Relaxed structures: F-43m GaAs(110) on Pm-3m BaSnO3(110)

3 cells of GaAs(110) on 3 of BaSnO3(110), with [1-1-2] along [1-11]; the film is strained by +3.2% and +3.2% in the plane and −1.4% along its normal. The learned potential PET-MAD placed the film on the substrate, for up to three pairs of terminations. DFT then relaxed up to 6 Å on each side of the interface, with the rest of the substrate held and the rest of the film rigid, and the same atoms of each slab alone.

The interface (36 As, 21 Ba, 36 Ga, 63 O and 21 Sn atoms), relaxed in r2SCAN+rVV10:
177
Lattice="4.1233 5.8312 0 -8.2465 5.8312 0 0 0 57.6" pbc="T T F"
O -6.184 4.471 7.068
O -2.061 4.47 7.068
O 2.063 4.471 7.068
Ba -4.122 5.684 8.077
Ba 0.001 5.684 8.077
Ba -4.122 11.515 8.077
O 0.001 2.621 8.22
O -4.122 8.452 8.22
O 0.001 8.452 8.22
Sn -2.06 2.974 8.318
Sn 2.063 2.974 8.318
Sn -2.06 8.805 8.318
O -6.185 7.136 9.516
O -2.061 7.136 9.516
O 2.062 7.136 9.516
O -2.065 4.23 9.889
O 2.058 4.23 9.889
O -2.065 10.061 9.889
O -0.001 0.017 11.148
O -4.124 5.848 11.148
O -0.001 5.848 11.148
Ba -0.002 2.889 11.198
Sn -6.185 5.826 11.152
Sn -2.062 5.826 11.152
Sn 2.061 5.826 11.152
Ba -4.126 8.72 11.198
Ba -0.003 8.72 11.198
O -2.062 1.458 12.621
O -6.185 4.373 12.621
O -2.062 4.373 12.621
O 2.062 4.373 12.621
O -6.185 7.289 12.621
O -2.062 7.289 12.621
Ba 0 0 14.078
O -4.123 2.916 14.078
Sn -2.062 2.916 14.078
O 0 2.916 14.078
Sn 2.062 2.916 14.078
Ba -4.123 5.831 14.078
Ba 0 5.831 14.078
O -4.123 8.747 14.078
Sn -2.062 8.747 14.078
O -2.062 1.458 15.536
O -6.185 4.373 15.536
O -2.062 4.373 15.536
O 2.062 4.373 15.536
O -6.185 7.289 15.536
O -2.062 7.289 15.536
O 0 0 16.994
Ba -4.123 2.916 16.994
Ba 0 2.916 16.994
Sn -6.185 5.831 16.994
O -4.123 5.831 16.994
Sn -2.062 5.831 16.994
O 0 5.831 16.994
Sn 2.062 5.831 16.994
Ba -4.123 8.747 16.994
O -2.062 1.458 18.452
O -6.185 4.373 18.452
O -2.062 4.373 18.452
O 2.062 4.373 18.452
O -6.185 7.289 18.452
O -2.062 7.289 18.452
Ba 0 0 19.91
O -4.123 2.916 19.91
Sn -2.062 2.916 19.91
O 0 2.916 19.91
Sn 2.062 2.916 19.91
Ba -4.123 5.831 19.91
Ba 0 5.831 19.91
O -4.123 8.747 19.91
Sn -2.062 8.747 19.91
O -2.062 1.458 21.367
O -6.185 4.373 21.367
O -2.062 4.373 21.367
O 2.062 4.373 21.367
O -6.185 7.289 21.367
O -2.062 7.289 21.367
O 0.016 0.023 22.809
Ba -0.066 2.911 22.82
Sn -6.171 5.824 22.807
O -4.12 5.833 22.823
O -0.026 5.784 22.847
Sn 2.054 5.839 22.789
Ba -4.079 8.728 22.789
Sn -2.076 5.817 22.862
Ba 0.002 8.725 22.88
O 1.993 7.243 24.24
O -2.058 10.155 24.188
O 2.098 4.422 24.277
O -2.126 4.355 24.384
O -6.111 7.172 24.391
O -2.05 7.241 24.392
O 0.085 2.815 25.539
Sn 2.073 2.949 25.619
Ba 4.078 5.859 25.597
O -4.139 8.729 25.619
Ba 0.017 5.843 25.669
Ba -4.011 5.819 25.781
Sn -2.121 8.922 25.799
Sn -2.045 2.859 25.949
O -0.176 8.611 25.969
O -6.157 4.908 26.89
O -1.93 4.872 27.234
O 1.962 3.88 27.367
As 0.012 0.893 28.691
Ga -6.488 4.972 28.728
As -2.783 8.352 28.673
Ga 0.933 3.204 28.754
As -1.147 4.741 28.835
Ga -0.849 7.133 29.329
As -4.81 5.572 30.566
As 2.23 3.771 30.737
Ga -2.727 4.25 30.712
Ga 2.961 6.173 30.706
Ga -4.135 7.96 30.693
As 0.922 7.654 30.815
As -1.25 4.691 32.648
Ga -6.093 5.126 32.631
As -2.672 8.534 32.629
As 0.153 0.808 32.703
Ga 0.797 3.225 32.655
Ga -0.623 7.112 32.699
As 2.178 3.707 34.626
Ga -2.659 4.184 34.626
As -4.694 5.651 34.626
Ga 2.839 6.128 34.626
As 0.804 7.594 34.626
Ga -4.033 8.072 34.626
As 0.116 0.791 36.595
Ga 0.777 3.212 36.595
As -1.258 4.679 36.595
Ga -6.095 5.156 36.595
Ga -0.597 7.1 36.595
As -2.632 8.566 36.595
As 2.178 3.707 38.564
Ga -2.659 4.184 38.564
As -4.694 5.651 38.564
Ga 2.839 6.128 38.564
As 0.804 7.594 38.564
Ga -4.033 8.072 38.564
As 0.116 0.791 40.533
Ga 0.777 3.212 40.533
As -1.258 4.679 40.533
Ga -6.095 5.156 40.533
Ga -0.597 7.1 40.533
As -2.632 8.566 40.533
As 2.178 3.707 42.502
Ga -2.659 4.184 42.503
As -4.694 5.651 42.502
Ga 2.839 6.128 42.503
As 0.804 7.594 42.502
Ga -4.033 8.072 42.503
As 0.116 0.791 44.471
Ga 0.777 3.212 44.472
As -1.258 4.679 44.471
Ga -6.095 5.156 44.472
Ga -0.597 7.1 44.472
As -2.632 8.566 44.471
Ga -2.669 4.177 46.43
Ga 2.828 6.12 46.43
Ga -4.044 8.064 46.43
As 2.156 3.696 46.451
As -4.716 5.639 46.451
As 0.781 7.583 46.451
As 0.136 0.789 48.409
As -1.239 4.676 48.409
As -2.613 8.564 48.409
Ga 0.791 3.208 48.482
Ga -6.081 5.152 48.482
Ga -0.583 7.095 48.482
Ga -3.035 4.039 49.926
Ga 2.462 5.983 49.926
Ga -4.41 7.926 49.926
As 2.042 3.646 50.574
As -4.83 5.59 50.574
As 0.668 7.534 50.574

The strained slab of F-43m GaAs(110) alone (36 As and 36 Ga atoms), relaxed in r2SCAN+rVV10:
72
Lattice="4.1233 5.8312 0 -8.2465 5.8312 0 0 0 35.84" pbc="T T F"
As -0.064 0.573 6.894
As -1.438 4.461 6.894
As -2.812 8.348 6.895
Ga 0.359 2.91 7.543
Ga -6.513 4.854 7.543
Ga -1.014 6.798 7.542
Ga -2.684 4.022 8.986
Ga 2.813 5.966 8.986
Ga -4.059 7.91 8.987
As 2.157 3.547 9.059
As -4.715 5.491 9.059
As 0.782 7.435 9.059
As 0.058 0.624 11.017
Ga 0.731 3.049 11.038
As -1.317 4.512 11.017
Ga -6.141 4.993 11.038
Ga -0.643 6.937 11.038
As -2.691 8.399 11.017
As 2.139 3.55 12.997
Ga -2.698 4.027 12.997
As -4.733 5.494 12.997
Ga 2.799 5.971 12.997
As 0.764 7.437 12.997
Ga -4.073 7.915 12.997
As 0.077 0.634 14.966
Ga 0.738 3.055 14.967
As -1.298 4.522 14.966
Ga -6.134 4.999 14.967
Ga -0.637 6.943 14.967
As -2.672 8.409 14.966
As 2.139 3.55 16.935
Ga -2.698 4.027 16.936
As -4.733 5.494 16.935
Ga 2.799 5.971 16.936
As 0.764 7.437 16.935
Ga -4.073 7.915 16.936
As 0.077 0.634 18.904
Ga 0.738 3.055 18.905
As -1.298 4.522 18.904
Ga -6.134 4.999 18.905
Ga -0.637 6.943 18.905
As -2.672 8.409 18.904
As 2.139 3.55 20.874
Ga -2.698 4.027 20.874
As -4.733 5.494 20.874
Ga 2.799 5.971 20.874
As 0.764 7.437 20.874
Ga -4.073 7.915 20.874
As 0.077 0.634 22.843
Ga 0.738 3.055 22.843
As -1.298 4.522 22.843
Ga -6.134 4.999 22.843
Ga -0.637 6.943 22.843
As -2.672 8.409 22.843
As 2.116 3.539 24.822
Ga -2.709 4.02 24.801
As -4.756 5.482 24.822
Ga 2.789 5.963 24.801
As 0.742 7.426 24.822
Ga -4.083 7.907 24.801
As 0.096 0.632 26.781
As -1.278 4.52 26.781
As -2.652 8.407 26.781
Ga 0.752 3.051 26.853
Ga -6.12 4.995 26.853
Ga -0.623 6.938 26.853
Ga -3.075 3.882 28.298
Ga 2.423 5.826 28.298
Ga -4.449 7.77 28.298
As 2.003 3.489 28.946
As -4.869 5.433 28.946
As 0.629 7.377 28.946
